Relaxed structures from a DFT study of O on C's site at the coherent twin boundary on (111) in SiC (F-43m)

They can include metastable forms and reference structures, such as a clean host or a free molecule. Learned potentials proposed many of the starting structures, and made any amorphous part.

A guest at one site (C167OSi168), relaxed in r2SCAN:
336
Lattice="9.2414 -5.3355 0 0 10.671 0 0 0 35.2273" pbc="T T T"
Si 4.622 -2.649 -0.003
Si 3.08 0.035 0.006
Si 1.538 8.022 -0.003
C 1.515 2.712 1.821
C 4.645 2.712 1.821
C 4.621 -2.651 1.883
C 7.717 -2.656 1.885
C 0.004 0.01 1.882
C 6.156 0.01 1.882
C 9.23 0.026 1.867
C 3.08 0.069 1.934
C 7.684 2.68 1.885
C 3.08 5.354 1.869
C 6.172 5.362 1.867
C 1.54 8.02 1.883
Si 3.08 1.909 2.372
Si 6.175 -3.538 2.51
Si 1.537 -0.876 2.524
Si 4.624 -0.876 2.524
Si 7.702 -0.879 2.509
Si 0.026 1.785 2.514
Si 6.135 1.785 2.514
Si 9.227 1.797 2.51
Si 1.525 4.481 2.485
Si 4.635 4.481 2.485
Si 7.7 4.457 2.509
Si 3.08 7.128 2.509
O 3.079 2.321 4.003
C 6.207 -3.562 4.396
C 4.636 -0.961 4.397
C 7.708 -0.903 4.396
C 0.112 1.75 4.411
C 6.049 1.75 4.411
C 9.194 1.773 4.396
C 7.694 4.432 4.395
C 1.511 4.497 4.377
C 4.649 4.497 4.377
C 3.08 7.097 4.396
C 1.525 9.71 4.397
Si 3.08 3.714 4.948
Si 7.755 -4.463 5.026
Si 6.184 -1.799 5.027
Si 7.647 0.873 5.026
Si 0.021 3.543 5.022
Si 6.139 3.543 5.022
Si 9.218 3.537 5.027
Si 1.509 6.246 5.02
Si 4.651 6.246 5.02
Si 3.08 8.859 5.023
Si 1.663 0.749 5.122
Si 4.498 0.749 5.122
C 3.08 3.513 6.833
C 6.167 -1.798 6.917
C 7.693 0.871 6.912
C 0.004 3.54 6.908
C 6.156 3.54 6.908
C 9.235 3.537 6.917
C 1.536 6.213 6.905
C 4.625 6.213 6.905
C 7.709 6.207 6.912
C 3.08 8.877 6.916
C 1.53 0.853 6.979
C 4.631 0.853 6.98
Si 7.706 -2.688 7.546
Si 9.238 -0.016 7.538
Si 1.539 2.643 7.535
Si 4.622 2.643 7.535
Si 7.696 2.648 7.546
Si 3.08 5.314 7.516
Si 6.164 5.32 7.538
Si 1.538 7.988 7.548
Si 4.622 7.988 7.548
Si 3.08 -0.024 7.584
Si 6.171 -0.025 7.566
Si 9.231 5.31 7.566
C 7.705 -2.689 9.439
C 7.697 2.647 9.439
C 1.545 2.651 9.43
C 4.615 2.651 9.43
C -0.001 5.318 9.433
C 3.08 5.309 9.416
C 6.161 5.318 9.433
C 1.539 7.984 9.44
C 4.621 7.984 9.44
C 3.08 -0.027 9.465
C 6.168 -0.025 9.454
C 9.234 5.31 9.454
Si 6.164 -1.801 10.07
Si 1.538 0.869 10.067
Si 4.623 0.869 10.067
Si 7.703 0.869 10.069
Si 0.003 3.539 10.06
Si 3.08 3.537 10.06
Si 6.158 3.539 10.06
Si 9.238 3.535 10.07
Si 1.541 6.204 10.055
Si 4.62 6.204 10.055
Si 7.699 6.205 10.068
Si 3.08 8.869 10.075
C 0.001 3.541 11.948
C 3.08 3.542 11.948
C 6.16 3.541 11.948
C 1.542 6.207 11.945
C 4.618 6.207 11.945
C 6.161 -1.797 11.955
C 1.538 0.875 11.953
C 4.622 0.875 11.953
C 7.704 0.873 11.954
C 7.699 6.209 11.954
C 0 8.874 11.955
C 3.08 8.874 11.958
Si 9.24 -3.572 12.579
Si 4.621 -0.905 12.58
Si 7.702 -0.905 12.579
Si 3.08 1.764 12.578
Si 6.162 1.764 12.579
Si 1.541 4.43 12.576
Si 4.62 4.43 12.576
Si 7.7 4.43 12.579
Si 0.002 7.097 12.579
Si 3.08 7.096 12.579
Si 6.159 7.097 12.579
Si 1.54 9.766 12.58
C 9.24 -3.569 14.466
C 4.621 -0.901 14.467
C 7.701 -0.902 14.466
C 3.08 1.767 14.465
C 6.162 1.767 14.466
C 1.54 4.434 14.464
C 4.62 4.434 14.464
C 7.701 4.434 14.466
C 0.002 7.101 14.466
C 3.08 7.1 14.466
C 6.159 7.101 14.466
C 1.54 9.77 14.467
Si 7.7 -2.68 15.093
Si 3.08 -0.011 15.093
Si 6.161 -0.011 15.093
Si 1.54 2.656 15.092
Si 4.621 2.656 15.092
Si 7.702 2.656 15.093
Si 0 5.323 15.093
Si 3.08 5.323 15.092
Si 6.16 5.323 15.093
Si 1.541 7.991 15.093
Si 4.62 7.991 15.093
Si -0.001 10.66 15.093
C 7.7 -2.676 16.98
C 3.08 -0.008 16.98
C 6.161 -0.008 16.98
C 1.54 2.66 16.979
C 4.621 2.66 16.979
C 7.701 2.66 16.98
C 0 5.327 16.98
C 3.08 5.327 16.98
C 6.16 5.327 16.98
C 1.54 7.995 16.98
C 4.62 7.995 16.98
C 0 10.663 16.98
Si 6.161 -1.786 17.607
Si 1.54 0.882 17.607
Si 4.621 0.882 17.607
Si 7.701 0.882 17.607
Si 0 3.549 17.607
Si 3.08 3.549 17.607
Si 6.161 3.549 17.607
Si 1.54 6.217 17.607
Si 4.62 6.217 17.607
Si 7.701 6.217 17.607
Si 0 8.885 17.607
Si 3.08 8.885 17.607
C 6.161 -1.782 19.494
C 1.54 0.885 19.494
C 4.621 0.885 19.494
C 7.701 0.885 19.494
C 0 3.553 19.494
C 3.08 3.553 19.494
C 6.161 3.553 19.494
C 1.54 6.221 19.494
C 4.62 6.221 19.494
C 7.701 6.221 19.494
C 0 8.889 19.494
C 3.08 8.889 19.494
Si 4.621 -0.892 20.121
Si 7.701 -0.892 20.121
Si 0 1.775 20.121
Si 3.08 1.775 20.121
Si 6.161 1.775 20.121
Si 1.54 4.443 20.121
Si 4.621 4.443 20.121
Si 7.701 4.443 20.121
Si 0 7.111 20.121
Si 3.08 7.111 20.121
Si 6.161 7.111 20.121
Si 1.54 9.779 20.121
C 6.161 -3.557 22.008
C 1.54 -0.889 22.008
C 4.62 -0.889 22.008
C 7.701 -0.889 22.008
C 0 1.779 22.008
C 3.08 1.779 22.008
C 6.161 1.779 22.008
C 1.54 4.447 22.008
C 4.62 4.447 22.008
C 7.701 4.447 22.008
C 0 7.114 22.008
C 3.08 7.114 22.008
Si 4.62 -2.667 22.635
Si 7.701 -2.667 22.635
Si 0 0.001 22.635
Si 3.08 0.001 22.635
Si 6.161 0.001 22.635
Si 1.54 2.669 22.635
Si 4.62 2.669 22.635
Si 7.701 2.669 22.635
Si 0 5.337 22.635
Si 3.08 5.337 22.635
Si 6.161 5.337 22.635
Si 1.54 8.004 22.635
C 4.62 -2.663 24.521
C 7.701 -2.663 24.521
C 0 0.005 24.521
C 3.08 0.005 24.521
C 6.161 0.005 24.521
C 1.54 2.673 24.521
C 4.62 2.673 24.521
C 7.701 2.672 24.521
C 0 5.34 24.521
C 3.08 5.34 24.521
C 6.161 5.34 24.521
C 1.54 8.008 24.521
Si 7.701 -4.441 25.153
Si 3.08 -1.773 25.153
Si 6.161 -1.773 25.153
Si 1.54 0.895 25.153
Si 4.62 0.895 25.153
Si 7.701 0.895 25.153
Si 0 3.562 25.153
Si 3.08 3.563 25.153
Si 6.161 3.562 25.153
Si 1.54 6.23 25.153
Si 4.621 6.23 25.153
Si 0 8.898 25.153
C 7.702 -4.437 27.045
C 3.08 -1.77 27.046
C 6.16 -1.769 27.045
C 1.541 0.899 27.045
C 4.62 0.899 27.045
C 7.7 0.899 27.045
C 0 3.566 27.045
C 3.08 3.567 27.045
C 6.161 3.566 27.045
C 1.54 6.234 27.045
C 4.621 6.234 27.045
C 0 8.902 27.045
Si 4.62 -2.658 27.671
Si 7.701 -2.658 27.67
Si 0.001 0.01 27.67
Si 3.08 0.009 27.671
Si 6.16 0.01 27.67
Si 1.54 2.678 27.67
Si 4.62 2.678 27.67
Si 7.701 2.678 27.67
Si -0.001 5.346 27.67
Si 3.08 5.347 27.67
Si 6.161 5.346 27.67
Si 1.54 8.013 27.671
C 4.621 -2.655 29.559
C 7.701 -2.654 29.557
C 0.002 0.014 29.556
C 3.08 0.013 29.558
C 6.159 0.014 29.556
C 9.24 0.014 29.556
C 1.54 2.682 29.556
C 4.62 2.682 29.556
C 7.701 2.681 29.557
C 6.162 5.35 29.556
C 3.08 5.351 29.557
C 1.54 8.017 29.559
Si 6.162 -3.543 30.185
Si 1.54 -0.876 30.187
Si 4.62 -0.876 30.187
Si 7.699 -0.874 30.182
Si 0.001 1.793 30.183
Si 3.08 1.792 30.183
Si 6.16 1.793 30.183
Si 9.24 1.793 30.185
Si 1.539 4.462 30.182
Si 4.621 4.462 30.182
Si 7.703 4.461 30.182
Si 3.08 7.13 30.188
C 6.162 -3.54 32.073
C 1.54 -0.874 32.076
C 4.62 -0.874 32.076
C 7.696 -0.87 32.067
C 0.002 1.797 32.07
C 3.08 1.795 32.07
C 6.159 1.797 32.07
C 9.239 1.795 32.073
C 1.538 4.466 32.066
C 4.622 4.466 32.067
C 7.705 4.465 32.068
C 3.08 7.135 32.078
Si 7.704 -4.428 32.699
Si 3.08 -1.757 32.71
Si 6.161 -1.762 32.703
Si 9.236 -1.757 32.689
Si 1.541 0.905 32.699
Si 4.62 0.905 32.699
Si 7.697 0.907 32.699
Si 3.08 3.578 32.689
Si 6.166 3.579 32.689
Si 1.539 6.244 32.7
Si 4.622 6.244 32.7
Si -0.001 8.909 32.703
C 7.707 -4.426 34.586
C 6.162 -1.762 34.593
C 9.231 -1.75 34.569
C 3.08 -1.75 34.608
C 1.539 0.909 34.587
C 4.621 0.909 34.588
C 7.694 0.91 34.586
C 3.08 3.58 34.57
C 6.17 3.585 34.569
C 9.24 3.574 34.593
C 1.538 6.246 34.587
C 4.622 6.246 34.587
Si 7.706 -2.65 35.219
Si 0.001 0.017 35.221
Si 6.159 0.017 35.221
Si 9.235 0.024 35.209
Si 1.525 2.699 35.179
Si 4.635 2.699 35.18
Si 7.695 2.686 35.219
Si 3.08 5.356 35.208
Si 6.167 5.36 35.209

A guest at one site (C167OSi168), relaxed in r2SCAN:
336
Lattice="9.2414 -5.3355 0 0 10.671 0 0 0 35.2273" pbc="T T T"
Si 3.071 0.018 -0.003
Si 4.601 2.668 -0.003
C 9.232 -5.33 1.881
C 4.612 -2.662 1.878
C 7.686 -2.663 1.876
C 3.07 0.022 1.907
C 6.151 0.006 1.884
C 9.23 0.011 1.876
C 1.516 2.682 1.876
C 4.597 2.667 1.906
C 7.692 2.672 1.878
C 3.071 5.341 1.881
C 6.15 5.338 1.882
C 1.533 8.012 1.882
Si 3.044 1.801 2.429
Si 9.219 -3.547 2.501
Si 4.611 -0.89 2.507
Si 7.699 -0.887 2.506
Si 6.156 1.788 2.507
Si 9.233 1.786 2.506
Si 7.688 4.446 2.508
Si 1.521 4.462 2.5
Si 4.615 4.452 2.506
Si 3.075 7.126 2.508
Si 6.151 7.117 2.506
Si 1.532 9.785 2.506
O 2.85 1.913 4.304
C 9.229 -3.551 4.389
C 1.554 -0.86 4.392
C 4.623 -0.934 4.379
C 7.708 -0.892 4.388
C 6.199 1.799 4.381
C 4.604 4.421 4.392
C 7.703 4.446 4.394
C 1.527 4.455 4.388
C 0.013 7.122 4.396
C 3.081 7.114 4.394
C 6.161 7.1 4.396
Si 6.176 -1.78 5.033
Si 9.233 -1.774 5.014
Si 1.463 0.879 5.028
Si 7.71 0.879 5.032
Si 3.051 3.634 5.029
Si 6.164 3.558 5.015
Si 1.545 6.234 5.024
Si 4.614 6.219 5.025
Si 7.696 6.216 5.024
Si 0.001 8.901 5.025
Si 3.081 8.89 5.015
Si 4.96 0.691 5.155
C 7.709 -4.451 6.908
C 3.088 -1.778 6.903
C 6.169 -1.795 6.918
C 1.562 0.9 6.883
C 7.72 0.891 6.918
C 3.083 3.533 6.884
C 0.005 3.555 6.905
C 6.165 3.551 6.903
C 1.548 6.221 6.908
C 4.627 6.218 6.907
C 0.01 8.891 6.907
C 4.629 0.885 6.951
Si 7.707 -2.676 7.545
Si 0.007 -0.003 7.528
Si 3.087 -0.002 7.541
Si 6.186 -0.014 7.54
Si 1.544 2.666 7.541
Si 4.627 2.664 7.542
Si 7.712 2.665 7.543
Si 0.01 5.335 7.545
Si 3.087 5.332 7.527
Si 6.168 5.332 7.54
Si 1.548 8 7.54
Si 4.629 7.996 7.543
C 4.627 -2.672 9.435
C 7.712 -2.673 9.436
C 0.012 -0.002 9.424
C 3.087 -0.005 9.431
C 6.177 -0.009 9.439
C 1.549 2.663 9.429
C 4.628 2.665 9.431
C 7.708 2.665 9.435
C 0.01 5.33 9.436
C 3.089 5.326 9.423
C 6.17 5.331 9.432
C 1.549 7.998 9.432
Si 7.711 -4.451 10.057
Si 3.087 -1.783 10.06
Si 6.17 -1.784 10.062
Si 1.549 0.885 10.059
Si 4.632 0.883 10.056
Si 7.711 0.884 10.062
Si 0.008 3.553 10.061
Si 3.089 3.552 10.059
Si 6.169 3.554 10.06
Si 1.549 6.219 10.057
Si 4.628 6.219 10.056
Si 0.009 8.889 10.057
C 7.709 -4.451 11.944
C 3.087 -1.781 11.947
C 6.168 -1.784 11.948
C 1.547 0.886 11.945
C 4.628 0.886 11.944
C 7.709 0.887 11.948
C 0.007 3.553 11.947
C 3.087 3.553 11.945
C 6.167 3.554 11.947
C 1.548 6.221 11.944
C 4.626 6.22 11.944
C 0.007 8.89 11.944
Si 1.547 -0.892 12.574
Si 4.627 -0.893 12.575
Si 7.707 -0.893 12.575
Si 0.006 1.775 12.575
Si 3.087 1.775 12.573
Si 6.168 1.775 12.575
Si 1.547 4.443 12.575
Si 4.627 4.443 12.574
Si 7.708 4.443 12.574
Si 0.008 7.111 12.574
Si 3.087 7.111 12.574
Si 6.167 7.109 12.574
C 6.166 -3.561 14.461
C 1.545 -0.891 14.462
C 4.625 -0.892 14.462
C 7.706 -0.892 14.462
C 0.005 1.776 14.462
C 3.085 1.776 14.461
C 6.166 1.776 14.462
C 1.545 4.444 14.462
C 4.625 4.444 14.461
C 7.706 4.444 14.461
C 0.006 7.112 14.461
C 3.086 7.112 14.461
Si 4.625 -2.67 15.09
Si 7.706 -2.67 15.09
Si 0.004 -0.002 15.09
Si 3.085 -0.002 15.09
Si 6.165 -0.002 15.09
Si 1.545 2.665 15.09
Si 4.625 2.665 15.09
Si 7.706 2.665 15.09
Si 0.005 5.333 15.09
Si 3.085 5.333 15.09
Si 6.165 5.333 15.09
Si 1.545 8.001 15.09
C 4.624 -2.669 16.977
C 7.704 -2.669 16.977
C 0.003 -0.001 16.977
C 3.083 -0.001 16.977
C 6.164 -0.001 16.977
C 1.543 2.666 16.977
C 4.623 2.666 16.977
C 7.704 2.666 16.977
C 0.003 5.334 16.977
C 3.083 5.334 16.977
C 6.164 5.334 16.977
C 1.543 8.002 16.977
Si 7.704 -4.448 17.606
Si 3.083 -1.78 17.605
Si 6.163 -1.78 17.606
Si 1.543 0.888 17.606
Si 4.623 0.888 17.606
Si 7.704 0.888 17.606
Si 0.003 3.556 17.605
Si 3.083 3.556 17.606
Si 6.163 3.556 17.605
Si 1.543 6.224 17.606
Si 4.623 6.224 17.606
Si 0.003 8.891 17.606
C 7.702 -4.447 19.493
C 3.081 -1.779 19.493
C 6.162 -1.779 19.493
C 1.541 0.889 19.493
C 4.622 0.889 19.493
C 7.702 0.889 19.493
C 0.001 3.557 19.493
C 3.081 3.557 19.493
C 6.162 3.557 19.493
C 1.541 6.225 19.493
C 4.622 6.225 19.493
C 0.001 8.892 19.493
Si 6.161 -3.557 20.121
Si 1.541 -0.889 20.121
Si 4.621 -0.889 20.121
Si 7.702 -0.889 20.121
Si 0.001 1.778 20.121
Si 3.081 1.778 20.121
Si 6.161 1.778 20.121
Si 1.541 4.446 20.121
Si 4.621 4.446 20.121
Si 7.702 4.446 20.121
Si 0.001 7.114 20.121
Si 3.081 7.114 20.121
C 6.16 -3.556 22.008
C 9.24 -3.556 22.008
C 1.539 -0.888 22.008
C 4.62 -0.888 22.008
C 7.7 -0.888 22.008
C 3.079 1.779 22.008
C 6.16 1.779 22.008
C 9.24 1.779 22.008
C 1.539 4.447 22.008
C 4.62 4.447 22.008
C 7.7 4.447 22.008
C 3.079 7.115 22.008
Si 9.24 -5.334 22.636
Si 4.619 -2.667 22.636
Si 7.7 -2.667 22.636
Si 3.079 0.001 22.636
Si 6.159 0.001 22.636
Si 9.24 0.001 22.636
Si 1.539 2.669 22.636
Si 4.619 2.669 22.636
Si 7.7 2.669 22.636
Si 3.079 5.337 22.636
Si 6.159 5.337 22.636
Si 1.539 8.004 22.636
C 9.238 -5.333 24.523
C 4.618 -2.666 24.523
C 7.698 -2.666 24.523
C 3.077 0.002 24.523
C 6.158 0.002 24.523
C 9.238 0.002 24.523
C 1.537 2.67 24.523
C 4.618 2.67 24.523
C 7.698 2.67 24.523
C 3.077 5.338 24.523
C 6.158 5.338 24.523
C 1.537 8.005 24.523
Si 7.698 -4.444 25.156
Si 3.077 -1.776 25.156
Si 6.157 -1.776 25.156
Si 9.238 -1.776 25.156
Si 1.537 0.892 25.156
Si 4.617 0.892 25.156
Si 7.698 0.892 25.156
Si 3.077 3.559 25.156
Si 6.157 3.559 25.156
Si 9.238 3.559 25.156
Si 1.537 6.227 25.156
Si 4.617 6.227 25.156
C 7.696 -4.443 27.049
C 3.075 -1.775 27.049
C 6.156 -1.775 27.048
C 9.236 -1.775 27.048
C 1.535 0.893 27.049
C 4.615 0.893 27.048
C 7.696 0.893 27.048
C 3.075 3.561 27.049
C 6.156 3.56 27.049
C 9.236 3.56 27.049
C 1.535 6.228 27.049
C 4.616 6.228 27.049
Si 9.236 -5.332 27.676
Si 4.615 -2.664 27.675
Si 7.696 -2.664 27.675
Si 3.075 0.004 27.675
Si 6.155 0.004 27.675
Si 9.236 0.004 27.675
Si 1.535 2.671 27.675
Si 4.615 2.671 27.675
Si 7.696 2.671 27.675
Si 3.075 5.339 27.676
Si 6.155 5.339 27.675
Si 1.535 8.007 27.675
C 9.234 -5.332 29.563
C 4.614 -2.663 29.562
C 7.694 -2.663 29.561
C 3.073 0.005 29.562
C 6.153 0.005 29.562
C 9.234 0.005 29.561
C 1.533 2.672 29.562
C 4.613 2.672 29.562
C 7.694 2.672 29.562
C 3.073 5.341 29.563
C 6.154 5.34 29.562
C 1.533 8.008 29.562
Si 6.154 -3.552 30.19
Si 9.234 -3.552 30.19
Si 1.533 -0.885 30.191
Si 4.613 -0.884 30.191
Si 7.694 -0.885 30.189
Si 3.073 1.783 30.191
Si 6.153 1.783 30.191
Si 9.234 1.783 30.19
Si 1.533 4.451 30.19
Si 4.614 4.451 30.191
Si 7.693 4.45 30.191
Si 3.073 7.12 30.191
C 6.152 -3.551 32.078
C 9.232 -3.552 32.078
C 1.531 -0.884 32.078
C 4.611 -0.883 32.078
C 7.692 -0.884 32.076
C 3.071 1.784 32.079
C 6.151 1.784 32.078
C 9.232 1.784 32.078
C 1.531 4.452 32.078
C 4.612 4.452 32.078
C 7.691 4.45 32.079
C 3.072 7.122 32.079
Si 7.692 -4.442 32.705
Si 3.071 -1.77 32.708
Si 6.152 -1.772 32.705
Si 9.231 -1.772 32.703
Si 1.53 0.894 32.705
Si 4.612 0.894 32.706
Si 7.691 0.894 32.705
Si 3.072 3.564 32.705
Si 6.15 3.561 32.708
Si 9.232 3.563 32.706
Si 1.532 6.231 32.706
Si 4.611 6.23 32.706
C 3.071 -1.766 34.601
C 6.15 -1.771 34.591
C 9.228 -1.77 34.59
C 1.528 0.896 34.594
C 4.611 0.895 34.596
C 7.69 0.895 34.591
C 3.069 3.565 34.594
C 6.146 3.56 34.601
C 9.231 3.563 34.593
C 1.531 6.233 34.593
C 4.61 6.231 34.592
C 7.69 6.229 34.593
Si 4.614 -2.662 35.22
Si 7.686 -2.663 35.217
Si 6.152 0.005 35.22
Si 9.23 0.011 35.217
Si 1.527 2.676 35.21
Si 7.693 2.671 35.22
Si 3.07 5.344 35.218
Si 6.149 5.342 35.221
Si 9.229 5.34 35.218
Si 1.529 8.011 35.221
